Relaxed structures from a DFT study of the CsCl-type RhAl(110) / 7 atomic planes of Ti-terminated rock-salt TiN(111) / CsCl-type RhAl(110) junction

They can include metastable forms and reference structures, such as a clean host or a free molecule. Learned potentials proposed many of the starting structures, and made any amorphous part.

The stack (Al60N30Rh60Ti40), relaxed in r2SCAN under constraints:
190
Lattice="5.1671 0 0 0 14.7156 0 0 0 42" pbc="T T F"
Rh 1.722 1.226 6.5
Al 4.306 1.226 6.5
Rh 0 3.679 6.5
Al 2.584 3.679 6.5
Al 0.861 6.132 6.5
Rh 3.445 6.132 6.5
Rh 1.722 8.584 6.5
Al 4.306 8.584 6.5
Rh 0 11.037 6.5
Al 2.584 11.037 6.5
Al 0.861 13.489 6.5
Rh 3.445 13.489 6.5
Rh 0 0 8.598
Al 2.584 0 8.598
Al 0.861 2.453 8.598
Rh 3.445 2.453 8.598
Rh 1.722 4.905 8.598
Al 4.306 4.905 8.598
Rh 0 7.358 8.598
Al 2.584 7.358 8.598
Al 0.861 9.81 8.598
Rh 3.445 9.81 8.598
Rh 1.722 12.263 8.598
Al 4.306 12.263 8.598
Rh 1.722 1.236 10.699
Al 4.3 1.225 10.678
Al 2.583 3.688 10.682
Rh 5.161 3.675 10.702
Al 0.878 6.122 10.675
Rh 3.466 6.141 10.692
Rh 1.73 8.581 10.696
Al 4.315 8.584 10.677
Rh 0 11.043 10.694
Al 2.58 11.043 10.676
Al 0.849 13.496 10.677
Rh 3.425 13.482 10.686
Rh 5.129 14.707 12.738
Al 2.553 0.001 12.818
Al 0.853 2.458 12.836
Rh 3.435 2.457 12.79
Rh 1.751 4.92 12.751
Al 4.325 4.909 12.839
Rh 0.027 7.345 12.773
Al 2.593 7.359 12.832
Al 0.875 9.814 12.789
Rh 3.456 9.823 12.756
Rh 1.708 12.274 12.779
Al 4.304 12.271 12.832
Al 4.307 8.52 14.774
Al 2.657 11.117 14.838
Rh 1.594 1.147 14.92
Al 4.216 1.291 14.878
Al 2.669 3.615 14.906
Rh 0.112 3.749 14.933
Rh 3.445 6.123 14.947
Al 0.924 6.156 14.924
Al 0.733 13.483 14.91
Rh 3.388 13.529 14.93
Rh 1.744 8.683 14.955
Rh 0.06 10.964 14.951
Ti 2.125 1.738 17.25
Ti 4.599 3.137 17.248
Ti 4.631 12.013 17.224
Ti 4.705 0.182 17.295
Ti 2.005 4.691 17.286
Ti 4.627 6.109 17.286
Ti 2.047 7.53 17.255
Ti 4.676 9.097 17.327
Ti 2.005 10.494 17.347
Ti 2.104 13.457 17.277
N 1.24 0.231 18.42
N 3.802 1.675 18.447
N 1.182 3.166 18.399
N 3.767 4.634 18.399
N 3.778 7.591 18.412
N 1.197 9.03 18.441
N 3.755 10.532 18.415
N 1.188 12.003 18.419
N 3.791 13.466 18.441
N 1.176 6.115 18.473
Ti 2.931 0.228 19.633
Ti 0.345 1.696 19.629
Ti 2.918 3.159 19.643
Ti 0.323 4.63 19.636
Ti 2.91 6.112 19.635
Ti 0.336 7.579 19.647
Ti 2.895 9.039 19.646
Ti 0.305 10.529 19.636
Ti 2.93 11.987 19.641
Ti 0.343 13.457 19.646
N 4.649 0.226 20.903
N 2.056 1.696 20.899
N 4.635 3.162 20.899
N 2.042 4.633 20.896
N 4.624 6.103 20.902
N 2.051 7.573 20.903
N 4.636 9.051 20.899
N 2.052 10.523 20.897
N 4.639 12.001 20.895
N 2.067 13.472 20.896
Ti 1.185 11.996 22.149
Ti 1.202 0.229 22.162
Ti 3.773 1.698 22.156
Ti 1.178 3.162 22.17
Ti 3.76 4.631 22.165
Ti 1.18 6.117 22.152
Ti 3.76 7.587 22.157
Ti 1.215 9.045 22.159
Ti 3.793 10.535 22.151
Ti 3.781 13.462 22.163
N 2.889 3.182 23.347
N 0.349 13.457 23.327
N 2.926 0.225 23.4
N 0.341 1.693 23.401
N 0.284 4.627 23.378
N 2.901 6.107 23.359
N 0.335 7.573 23.38
N 2.93 9.043 23.383
N 0.323 10.543 23.353
N 2.911 11.982 23.383
Ti 4.69 0.163 24.51
Ti 4.563 3.123 24.548
Ti 1.99 4.672 24.504
Ti 4.592 6.119 24.523
Ti 4.678 9.082 24.452
Ti 2.005 10.482 24.467
Ti 4.641 12.04 24.544
Ti 2.069 13.466 24.509
Ti 2.093 1.724 24.551
Ti 2.059 7.557 24.572
Rh 1.51 8.588 26.848
Rh 5 10.869 26.845
Rh 3.278 13.422 26.849
Rh 1.448 1.076 26.866
Al 4.056 1.219 26.897
Al 2.515 3.543 26.914
Rh 5.14 3.679 26.877
Rh 3.335 6.02 26.866
Al 0.822 6.064 26.885
Al 0.631 13.39 26.874
Al 4.084 8.426 26.966
Al 2.439 11.021 27.021
Al 0.709 2.371 28.962
Rh 3.293 2.373 29.008
Al 4.177 4.827 28.976
Al 2.427 7.274 28.966
Rh 5.025 7.27 29.019
Al 0.692 9.733 29.01
Rh 3.279 9.723 29.042
Rh 1.539 12.2 29.025
Al 4.14 12.186 28.967
Al 2.404 14.635 28.961
Rh 4.977 14.624 29.046
Rh 1.601 4.838 29.059
Al 4.146 1.14 31.116
Rh 1.568 1.152 31.096
Al 2.43 3.603 31.12
Rh 5.007 3.592 31.099
Al 0.715 6.046 31.121
Rh 3.306 6.061 31.111
Rh 1.564 8.5 31.104
Al 4.151 8.5 31.122
Al 2.416 10.959 31.121
Rh 5.001 10.962 31.103
Al 0.686 13.42 31.123
Rh 3.264 13.402 31.107
Al 0.701 2.373 33.2
Rh 3.285 2.373 33.2
Rh 1.562 4.826 33.2
Al 4.146 4.826 33.2
Al 2.424 7.279 33.2
Rh 5.007 7.279 33.2
Al 0.701 9.731 33.2
Rh 3.285 9.731 33.2
Rh 1.562 12.184 33.2
Al 4.146 12.184 33.2
Al 2.424 14.636 33.2
Rh 5.007 14.636 33.2
Rh 1.562 1.147 35.298
Al 4.146 1.147 35.298
Al 2.424 3.6 35.298
Rh 5.007 3.6 35.298
Al 0.701 6.052 35.298
Rh 3.285 6.052 35.298
Rh 1.562 8.505 35.298
Al 4.146 8.505 35.298
Al 2.424 10.957 35.298
Rh 5.007 10.957 35.298
Al 0.701 13.41 35.298
Rh 3.285 13.41 35.298

The stack (Al60N30Rh60Ti40), relaxed in r2SCAN under constraints:
190
Lattice="5.1671 0 0 0 14.7156 0 0 0 42" pbc="T T F"
Rh 1.722 1.226 6.5
Al 4.306 1.226 6.5
Rh 0 3.679 6.5
Al 2.584 3.679 6.5
Al 0.861 6.132 6.5
Rh 3.445 6.132 6.5
Rh 1.722 8.584 6.5
Al 4.306 8.584 6.5
Rh 0 11.037 6.5
Al 2.584 11.037 6.5
Al 0.861 13.489 6.5
Rh 3.445 13.489 6.5
Rh 0 0 8.598
Al 2.584 0 8.598
Al 0.861 2.453 8.598
Rh 3.445 2.453 8.598
Rh 1.722 4.905 8.598
Al 4.306 4.905 8.598
Rh 0 7.358 8.598
Al 2.584 7.358 8.598
Al 0.861 9.81 8.598
Rh 3.445 9.81 8.598
Rh 1.722 12.263 8.598
Al 4.306 12.263 8.598
Rh 1.719 1.224 10.701
Al 4.308 1.236 10.681
Rh 0.022 3.69 10.69
Al 2.601 3.672 10.674
Al 0.87 6.133 10.677
Rh 3.453 6.13 10.694
Rh 1.722 8.591 10.695
Al 4.302 8.592 10.675
Al 2.572 11.044 10.677
Rh 5.148 11.03 10.686
Al 0.858 13.487 10.676
Rh 3.447 13.5 10.697
Rh 3.478 2.472 12.749
Rh 1.687 12.255 12.735
Al 2.579 0.008 12.831
Rh 5.164 0.004 12.786
Al 0.884 2.459 12.834
Rh 1.749 4.895 12.772
Al 4.315 4.909 12.829
Rh 0.008 7.372 12.758
Al 2.597 7.359 12.788
Al 0.861 9.82 12.833
Rh 3.431 9.822 12.779
Al 4.279 12.265 12.818
Al 0.848 6.079 14.773
Al 4.371 8.675 14.841
Al 4.402 1.157 14.891
Rh 1.841 1.307 14.927
Rh 0.014 3.676 14.945
Al 2.66 3.707 14.92
Rh 1.783 8.503 14.95
Al 2.47 11.03 14.908
Rh 5.124 11.079 14.928
Rh 3.314 13.419 14.911
Al 0.775 13.548 14.882
Rh 3.457 6.222 14.954
Ti 1.208 0.628 17.236
Ti 1.237 9.507 17.229
Ti 3.903 13.94 17.239
Ti 3.777 2.196 17.28
Ti 1.231 3.607 17.283
Ti 3.831 5.036 17.254
Ti 1.302 6.588 17.333
Ti 3.794 7.985 17.347
Ti 3.873 10.936 17.273
Ti 1.306 12.395 17.284
N 2.959 0.659 18.382
N 0.374 2.128 18.389
N 0.391 5.091 18.415
N 0.375 8.027 18.42
N 2.964 9.491 18.422
N 0.396 10.96 18.436
N 3.015 12.436 18.409
N 0.41 13.882 18.439
N 2.952 3.616 18.461
N 2.983 6.53 18.453
Ti 4.694 0.654 19.62
Ti 2.099 2.126 19.619
Ti 4.687 3.609 19.627
Ti 2.117 5.075 19.646
Ti 4.681 6.539 19.65
Ti 2.117 10.951 19.64
Ti 4.706 12.436 19.627
Ti 2.12 13.903 19.616
Ti 2.09 8.027 19.65
Ti 4.707 9.478 19.656
N 1.243 0.656 20.88
N 3.821 2.127 20.874
N 1.239 3.601 20.881
N 3.838 5.074 20.906
N 1.253 6.549 20.912
N 3.833 8.021 20.908
N 1.252 9.494 20.909
N 3.833 10.963 20.898
N 1.253 12.435 20.891
N 3.833 13.901 20.882
Ti 2.967 0.65 22.133
Ti 0.381 2.138 22.139
Ti 2.95 3.612 22.14
Ti 2.971 12.441 22.147
Ti 0.377 13.914 22.142
Ti 0.398 5.065 22.166
Ti 2.99 6.553 22.17
Ti 0.395 8.019 22.17
Ti 2.966 9.487 22.171
Ti 0.38 10.963 22.159
N 2.079 2.142 23.331
N 4.686 9.508 23.334
N 4.668 0.653 23.356
N 4.677 3.582 23.361
N 2.136 5.054 23.351
N 4.716 6.557 23.404
N 2.128 8.021 23.411
N 2.086 10.958 23.377
N 4.698 12.432 23.359
N 2.107 13.92 23.377
Ti 3.749 2.106 24.444
Ti 1.22 0.72 24.476
Ti 1.232 3.62 24.55
Ti 3.884 5.074 24.491
Ti 1.31 6.475 24.503
Ti 1.199 9.471 24.545
Ti 3.81 10.98 24.51
Ti 1.246 12.454 24.518
Ti 3.829 13.87 24.538
Ti 3.88 8.074 24.555
Rh 3.652 0.134 26.837
Rh 0.13 4.965 26.844
Rh 1.994 2.426 26.856
Al 4.622 2.521 26.928
Al 2.65 4.91 26.896
Rh 3.498 7.285 26.869
Al 0.937 7.477 26.931
Al 4.55 9.803 26.888
Rh 2.015 9.891 26.862
Rh 0.174 12.274 26.853
Al 2.818 12.314 26.862
Al 1.062 14.665 27.002
Rh 0.21 1.263 29.035
Al 2.791 1.265 29.001
Al 1.054 3.713 28.961
Rh 3.634 3.714 29.011
Rh 1.868 6.147 29.046
Al 4.464 6.155 28.975
Rh 0.171 8.622 29.006
Al 2.762 8.613 28.957
Al 1.065 11.068 28.951
Rh 3.653 11.076 29.047
Rh 1.942 13.508 29.012
Al 4.506 13.519 28.957
Al 1.063 0.031 31.113
Rh 3.645 0.028 31.093
Rh 1.918 2.49 31.099
Al 4.497 2.489 31.112
Rh 0.176 4.929 31.104
Al 2.767 4.94 31.109
Al 1.044 7.386 31.11
Rh 3.632 7.396 31.09
Rh 1.903 9.836 31.09
Al 4.493 9.851 31.112
Rh 0.214 12.305 31.096
Al 2.791 12.286 31.115
Rh 0.195 1.26 33.191
Al 2.778 1.26 33.191
Al 1.056 3.713 33.191
Rh 3.639 3.713 33.191
Rh 1.917 6.166 33.191
Al 4.501 6.166 33.191
Rh 0.195 8.618 33.191
Al 2.778 8.618 33.191
Al 1.056 11.071 33.191
Rh 3.639 11.071 33.191
Rh 1.917 13.523 33.191
Al 4.501 13.523 33.191
Al 1.056 0.034 35.289
Rh 3.639 0.034 35.289
Rh 1.917 2.487 35.289
Al 4.501 2.487 35.289
Rh 0.195 4.939 35.289
Al 2.778 4.939 35.289
Al 1.056 7.392 35.289
Rh 3.639 7.392 35.289
Rh 1.917 9.845 35.289
Al 4.501 9.845 35.289
Rh 0.195 12.297 35.289
Al 2.778 12.297 35.289

The stack (Al60N30Rh60Ti40), relaxed in r2SCAN under constraints:
190
Lattice="5.1671 0 0 0 14.7156 0 0 0 42" pbc="T T F"
Rh 1.722 1.226 6.5
Al 4.306 1.226 6.5
Rh 0 3.679 6.5
Al 2.584 3.679 6.5
Al 0.861 6.132 6.5
Rh 3.445 6.132 6.5
Rh 1.722 8.584 6.5
Al 4.306 8.584 6.5
Rh 0 11.037 6.5
Al 2.584 11.037 6.5
Al 0.861 13.489 6.5
Rh 3.445 13.489 6.5
Rh 0 0 8.598
Al 2.584 0 8.598
Al 0.861 2.453 8.598
Rh 3.445 2.453 8.598
Rh 1.722 4.905 8.598
Al 4.306 4.905 8.598
Rh 0 7.358 8.598
Al 2.584 7.358 8.598
Al 0.861 9.81 8.598
Rh 3.445 9.81 8.598
Rh 1.722 12.263 8.598
Al 4.306 12.263 8.598
Rh 1.724 1.221 10.695
Al 4.312 1.22 10.674
Al 2.577 3.68 10.677
Rh 5.161 3.683 10.693
Al 0.846 6.141 10.675
Rh 3.425 6.124 10.69
Rh 1.725 8.588 10.703
Al 4.304 8.578 10.683
Al 2.587 11.041 10.677
Rh 5.164 11.028 10.7
Al 0.874 13.483 10.678
Rh 3.465 13.498 10.688
Rh 1.758 12.273 12.738
Rh 3.443 2.442 12.755
Al 0.852 2.459 12.785
Rh 1.701 4.92 12.771
Al 4.3 4.907 12.828
Rh 5.133 7.342 12.754
Al 2.562 7.355 12.835
Al 0.866 9.805 12.835
Rh 3.446 9.813 12.789
Al 4.336 12.264 12.825
Rh 0.017 14.708 12.78
Al 2.586 14.71 12.835
Al 4.252 1.138 14.84
Al 2.619 3.726 14.77
Rh 1.669 1.325 14.947
Rh 0.004 3.608 14.948
Al 0.781 6.108 14.925
Rh 1.608 8.503 14.932
Al 4.211 8.665 14.884
Al 2.674 10.99 14.897
Rh 0.138 11.108 14.918
Al 0.965 13.506 14.912
Rh 3.482 13.456 14.931
Rh 3.425 6.136 14.955
Ti 2.162 0.356 17.231
Ti 2.188 9.247 17.24
Ti 4.658 10.649 17.246
Ti 4.766 1.889 17.344
Ti 2.093 3.291 17.331
Ti 4.734 4.828 17.252
Ti 2.172 6.271 17.296
Ti 4.793 7.672 17.289
Ti 2.1 12.182 17.289
Ti 4.701 13.649 17.271
N 0.436 0.382 18.423
N 3.021 1.847 18.419
N 3.007 4.783 18.418
N 3.025 7.747 18.393
N 0.434 9.215 18.388
N 0.389 12.151 18.412
N 3.006 13.624 18.436
N 0.418 3.34 18.453
N 0.449 6.255 18.463
N 2.989 10.702 18.456
Ti 3.859 0.39 19.648
Ti 1.31 1.844 19.647
Ti 1.281 4.799 19.643
Ti 3.882 6.266 19.628
Ti 1.301 7.751 19.629
Ti 3.867 9.214 19.635
Ti 1.276 10.682 19.623
Ti 3.865 12.156 19.631
Ti 3.886 3.335 19.654
Ti 1.286 13.637 19.651
N 2.153 0.376 20.909
N 4.734 1.851 20.91
N 2.148 3.321 20.903
N 4.735 4.798 20.898
N 2.156 6.275 20.893
N 4.736 7.745 20.886
N 2.15 9.22 20.887
N 4.738 10.686 20.895
N 2.151 12.156 20.898
N 4.732 13.626 20.901
Ti 0.418 6.261 22.143
Ti 2.994 7.752 22.149
Ti 0.444 9.206 22.148
Ti 3.017 10.675 22.145
Ti 0.436 0.382 22.161
Ti 3.001 1.845 22.168
Ti 0.421 3.33 22.169
Ti 3.023 4.796 22.153
Ti 0.438 12.156 22.164
Ti 3.026 13.629 22.174
N 3.854 3.341 23.334
N 3.886 6.256 23.343
N 1.314 13.61 23.34
N 3.868 0.381 23.408
N 1.278 1.849 23.404
N 1.297 4.813 23.378
N 1.284 7.749 23.377
N 3.867 9.214 23.374
N 1.297 10.688 23.36
N 3.913 12.161 23.385
Ti 4.678 1.924 24.508
Ti 2.131 3.325 24.5
Ti 4.737 4.768 24.545
Ti 2.211 6.304 24.465
Ti 4.706 7.707 24.453
Ti 4.768 10.663 24.526
Ti 2.202 12.13 24.508
Ti 2.114 0.348 24.557
Ti 2.141 9.241 24.565
Ti 4.812 13.662 24.55
Rh 0.872 3.458 26.842
Rh 4.289 5.987 26.849
Rh 2.625 8.27 26.849
Al 0.086 0.93 26.913
Rh 2.69 1.093 26.865
Al 3.517 3.487 26.872
Al 3.332 10.804 26.883
Rh 0.816 10.854 26.865
Rh 4.16 13.203 26.877
Al 1.623 13.32 26.9
Al 1.674 5.869 27.024
Al 0.041 8.456 26.959
Al 1.735 2.241 28.962
Rh 4.331 2.253 29.043
Rh 2.595 4.676 29.025
Al 5.163 4.688 28.969
Al 3.444 7.137 29.012
Rh 0.852 7.153 29.041
Al 1.71 9.601 28.962
Rh 4.279 9.603 29.016
Al 5.129 12.047 28.971
Rh 0.852 14.498 29.008
Al 3.431 14.506 28.961
Rh 2.539 12.038 29.058
Rh 2.572 1.008 31.094
Al 5.161 1.018 31.113
Rh 0.872 3.472 31.106
Al 3.451 3.455 31.121
Al 1.72 5.916 31.119
Rh 4.302 5.912 31.104
Rh 2.572 8.375 31.101
Al 5.152 8.376 31.122
Rh 0.831 10.814 31.108
Al 3.423 10.829 31.118
Al 1.711 13.27 31.119
Rh 4.3 13.283 31.097
Al 1.714 2.239 33.198
Rh 4.297 2.239 33.198
Rh 2.575 4.691 33.198
Al 5.159 4.691 33.198
Rh 0.853 7.144 33.198
Al 3.436 7.144 33.198
Al 1.714 9.596 33.198
Rh 4.297 9.596 33.198
Rh 2.575 12.049 33.198
Al 5.159 12.049 33.198
Rh 0.853 14.502 33.198
Al 3.436 14.502 33.198
Rh 2.575 1.012 35.296
Al 5.159 1.012 35.296
Rh 0.853 3.465 35.296
Al 3.436 3.465 35.296
Al 1.714 5.918 35.296
Rh 4.297 5.918 35.296
Rh 2.575 8.37 35.296
Al 5.159 8.37 35.296
Rh 0.853 10.823 35.296
Al 3.436 10.823 35.296
Al 1.714 13.275 35.296
Rh 4.297 13.275 35.296

The stack (Al59N30Rh59Ti40), relaxed in r2SCAN under constraints:
188
Lattice="5.1671 0 0 0 14.7156 0 0 0 42" pbc="T T F"
Rh 1.722 1.226 6.5
Al 4.306 1.226 6.5
Rh 0 3.679 6.5
Al 2.584 3.679 6.5
Al 0.861 6.132 6.5
Rh 3.445 6.132 6.5
Rh 1.722 8.584 6.5
Al 4.306 8.584 6.5
Rh 0 11.037 6.5
Al 2.584 11.037 6.5
Al 0.861 13.489 6.5
Rh 3.445 13.489 6.5
Rh 0 0 8.598
Al 2.584 0 8.598
Al 0.861 2.453 8.598
Rh 3.445 2.453 8.598
Rh 1.722 4.905 8.598
Al 4.306 4.905 8.598
Rh 0 7.358 8.598
Al 2.584 7.358 8.598
Al 0.861 9.81 8.598
Rh 3.445 9.81 8.598
Rh 1.722 12.263 8.598
Al 4.306 12.263 8.598
Rh 1.734 1.218 10.688
Al 4.323 1.21 10.709
Al 2.582 3.671 10.673
Rh 5.158 3.67 10.669
Al 0.863 6.131 10.655
Rh 3.447 6.132 10.695
Rh 1.733 8.595 10.669
Al 4.308 8.595 10.679
Al 2.57 11.049 10.711
Rh 5.157 11.045 10.689
Al 0.861 13.49 10.697
Rh 3.446 13.488 10.7
Rh 3.447 2.459 12.742
Rh 1.691 4.903 12.723
Rh 0.042 7.359 12.724
Rh 0.02 0.003 12.786
Al 0.866 2.444 12.815
Al 2.628 7.332 12.844
Al 0.852 9.82 12.819
Rh 3.439 9.806 12.751
Rh 1.705 12.257 12.78
Al 2.586 14.678 12.847
Al 4.267 4.944 12.854
Al 4.311 12.289 12.855
Al 4.398 1.252 14.848
Al 2.524 3.764 14.793
Al 0.91 6.13 14.818
Al 4.362 8.432 14.801
Rh 1.843 1.221 14.923
Rh 5.122 3.702 14.884
Rh 1.764 8.589 14.889
Rh 5.016 11.002 14.94
Al 2.452 11.071 14.862
Rh 3.471 13.496 14.968
Ti 0.906 13.444 16.939
Ti 3.474 6.1 16.983
Ti 3.432 0.173 17.147
Ti 0.884 1.679 17.15
Ti 0.926 4.625 17.134
Ti 0.878 7.588 17.131
Ti 3.513 3.092 17.156
Ti 3.427 9.122 17.161
Ti 0.905 10.517 17.169
Ti 3.518 12.005 17.173
N 0.03 0.187 18.243
N 0.01 6.095 18.248
N 2.619 7.566 18.229
N 2.6 1.67 18.305
N 0.035 3.161 18.298
N 2.648 4.628 18.251
N 0.018 9.052 18.282
N 2.62 10.547 18.337
N 0.056 12.006 18.284
N 2.596 13.452 18.29
Ti 1.738 0.203 19.481
Ti 4.331 1.676 19.508
Ti 1.748 3.158 19.488
Ti 4.328 4.64 19.457
Ti 1.768 6.102 19.46
Ti 4.321 7.569 19.468
Ti 1.753 9.04 19.49
Ti 4.336 10.515 19.52
Ti 1.751 11.992 19.497
Ti 4.35 13.463 19.484
N 3.467 0.206 20.749
N 0.883 1.682 20.746
N 3.469 3.156 20.734
N 0.887 4.636 20.721
N 3.477 6.102 20.727
N 0.896 7.568 20.739
N 3.477 9.043 20.749
N 0.895 10.517 20.761
N 3.472 11.993 20.764
N 0.882 13.463 20.754
Ti 0.014 0.223 22.012
Ti 2.603 1.675 21.996
Ti 0.024 3.169 21.994
Ti 2.595 4.641 21.984
Ti 0.043 6.093 21.993
Ti 2.63 7.577 21.999
Ti 0.034 9.037 22.012
Ti 2.608 10.51 22.026
Ti 0.019 11.99 22.022
Ti 2.609 13.465 22.006
N 1.743 0.233 23.24
N 4.301 1.683 23.218
N 1.722 3.171 23.187
N 4.32 4.614 23.21
N 1.777 6.08 23.193
N 4.354 7.583 23.238
N 4.33 10.524 23.181
N 1.729 11.98 23.238
N 4.337 13.454 23.222
N 1.764 9.04 23.254
Ti 0.848 1.754 24.338
Ti 3.388 3.145 24.304
Ti 3.526 6.11 24.323
Ti 0.944 7.495 24.34
Ti 3.464 0.172 24.397
Ti 0.872 4.645 24.396
Ti 3.509 9.094 24.398
Ti 0.839 10.491 24.392
Ti 3.456 11.988 24.369
Ti 0.891 13.477 24.384
Rh 3.352 1.095 26.702
Rh 1.69 3.388 26.714
Al 2.341 5.858 26.742
Rh 4.983 5.921 26.689
Rh 3.199 8.235 26.711
Rh 1.699 10.84 26.714
Al 4.23 10.762 26.736
Rh 5.02 13.226 26.711
Al 2.493 13.274 26.721
Al 0.761 0.901 26.847
Al 4.331 3.465 26.777
Al 0.637 8.434 26.796
Al 0.743 4.666 28.813
Al 4.154 7.107 28.828
Al 2.45 9.564 28.808
Al 0.751 12.02 28.805
Al 4.195 14.472 28.812
Al 2.479 2.222 28.856
Rh 5.069 2.217 28.893
Rh 3.326 4.667 28.863
Rh 1.559 7.099 28.894
Rh 5.024 9.576 28.859
Rh 3.337 12.026 28.901
Rh 1.63 14.463 28.866
Rh 3.331 0.978 30.948
Rh 3.317 8.346 30.943
Rh 1.588 10.786 30.945
Rh 5.066 13.255 30.95
Al 0.75 0.982 30.969
Rh 1.606 3.442 30.955
Al 4.185 3.44 30.966
Al 2.455 5.89 30.962
Rh 5.032 5.881 30.958
Al 0.731 8.337 30.963
Al 4.178 10.802 30.968
Al 2.476 13.237 30.97
Al 2.462 2.209 33.046
Rh 5.046 2.209 33.046
Al 0.74 4.662 33.046
Rh 3.323 4.662 33.046
Rh 1.601 7.114 33.046
Al 4.185 7.114 33.046
Al 2.462 9.567 33.046
Rh 5.046 9.567 33.046
Al 0.74 12.02 33.046
Rh 3.323 12.02 33.046
Rh 1.601 14.472 33.046
Al 4.185 14.472 33.046
Al 0.74 0.983 35.144
Rh 3.323 0.983 35.144
Rh 1.601 3.436 35.144
Al 4.185 3.436 35.144
Al 2.462 5.888 35.144
Rh 5.046 5.888 35.144
Al 0.74 8.341 35.144
Rh 3.323 8.341 35.144
Rh 1.601 10.793 35.144
Al 4.185 10.793 35.144
Al 2.462 13.246 35.144
Rh 5.046 13.246 35.144

One of the parted halves (Al30N30Rh30Ti40), relaxed in r2SCAN with the first 24 atoms held:
130
Lattice="5.1671 0 0 0 14.7156 0 0 0 42" pbc="T T F"
Rh 1.722 1.226 6.5
Al 4.306 1.226 6.5
Rh 0 3.679 6.5
Al 2.584 3.679 6.5
Al 0.861 6.132 6.5
Rh 3.445 6.132 6.5
Rh 1.722 8.584 6.5
Al 4.306 8.584 6.5
Rh 0 11.037 6.5
Al 2.584 11.037 6.5
Al 0.861 13.489 6.5
Rh 3.445 13.489 6.5
Rh 0 0 8.598
Al 2.584 0 8.598
Al 0.861 2.453 8.598
Rh 3.445 2.453 8.598
Rh 1.722 4.905 8.598
Al 4.306 4.905 8.598
Rh 0 7.358 8.598
Al 2.584 7.358 8.598
Al 0.861 9.81 8.598
Rh 3.445 9.81 8.598
Rh 1.722 12.263 8.598
Al 4.306 12.263 8.598
Rh 1.724 1.223 10.695
Al 4.311 1.22 10.674
Al 2.576 3.681 10.678
Rh 5.16 3.684 10.694
Al 0.845 6.143 10.675
Rh 3.425 6.125 10.692
Rh 1.727 8.588 10.703
Al 4.305 8.578 10.684
Al 2.589 11.04 10.676
Rh 5.166 11.029 10.699
Al 0.874 13.485 10.678
Rh 3.466 13.499 10.686
Rh 1.761 12.274 12.735
Rh 3.439 2.441 12.756
Al 0.846 2.46 12.787
Rh 1.697 4.924 12.771
Al 4.298 4.908 12.83
Rh 5.135 7.343 12.757
Al 2.564 7.356 12.84
Al 0.869 9.806 12.835
Rh 3.45 9.813 12.789
Al 4.337 12.266 12.821
Rh 0.015 14.711 12.78
Al 2.586 14.711 12.833
Al 2.6 3.728 14.756
Al 4.242 1.141 14.85
Rh 1.659 1.321 14.947
Al 0.79 6.111 14.933
Rh 1.612 8.511 14.935
Al 4.214 8.664 14.89
Al 2.677 10.989 14.892
Rh 0.14 11.115 14.913
Al 0.977 13.506 14.903
Rh 3.49 13.457 14.929
Rh 5.155 3.604 14.957
Rh 3.432 6.132 14.958
Ti 2.213 0.367 17.228
Ti 2.23 9.242 17.245
Ti 4.702 10.647 17.246
Ti 4.822 1.896 17.344
Ti 2.15 3.299 17.327
Ti 4.785 4.836 17.265
Ti 2.213 6.275 17.3
Ti 4.838 7.671 17.291
Ti 2.142 12.184 17.284
Ti 4.741 13.656 17.265
N 0.486 0.387 18.423
N 3.074 1.853 18.42
N 3.058 4.79 18.427
N 3.07 7.747 18.406
N 0.482 9.214 18.396
N 0.431 12.152 18.41
N 3.052 13.629 18.436
N 0.47 3.346 18.458
N 0.494 6.258 18.476
N 3.035 10.703 18.452
Ti 3.91 0.397 19.645
Ti 1.363 1.852 19.649
Ti 3.928 6.269 19.642
Ti 1.343 7.748 19.637
Ti 3.914 9.217 19.632
Ti 1.326 10.687 19.619
Ti 3.909 12.157 19.628
Ti 1.329 13.638 19.636
Ti 3.937 3.339 19.655
Ti 1.332 4.804 19.653
N 2.201 0.383 20.901
N 4.787 1.857 20.902
N 2.205 3.327 20.905
N 4.786 4.803 20.913
N 2.207 6.277 20.901
N 4.787 7.746 20.89
N 2.199 9.218 20.889
N 4.779 10.687 20.887
N 2.191 12.158 20.886
N 4.779 13.63 20.889
Ti 3.059 10.686 22.15
Ti 0.48 0.385 22.161
Ti 3.061 1.855 22.171
Ti 0.478 3.328 22.174
Ti 3.065 4.801 22.171
Ti 0.482 6.273 22.164
Ti 3.064 7.746 22.163
Ti 0.479 9.218 22.156
Ti 0.474 12.158 22.155
Ti 3.062 13.63 22.157
N 3.927 0.384 23.378
N 1.343 1.855 23.383
N 3.927 3.328 23.384
N 1.344 4.802 23.382
N 3.928 6.275 23.378
N 1.344 7.747 23.373
N 3.927 9.218 23.369
N 1.341 10.687 23.369
N 3.924 12.157 23.37
N 1.342 13.628 23.371
Ti 2.204 0.379 24.508
Ti 4.79 1.853 24.508
Ti 2.208 3.329 24.51
Ti 4.791 4.803 24.513
Ti 2.208 6.276 24.507
Ti 4.791 7.747 24.502
Ti 2.207 9.216 24.5
Ti 4.79 10.685 24.496
Ti 2.204 12.155 24.495
Ti 4.788 13.624 24.501
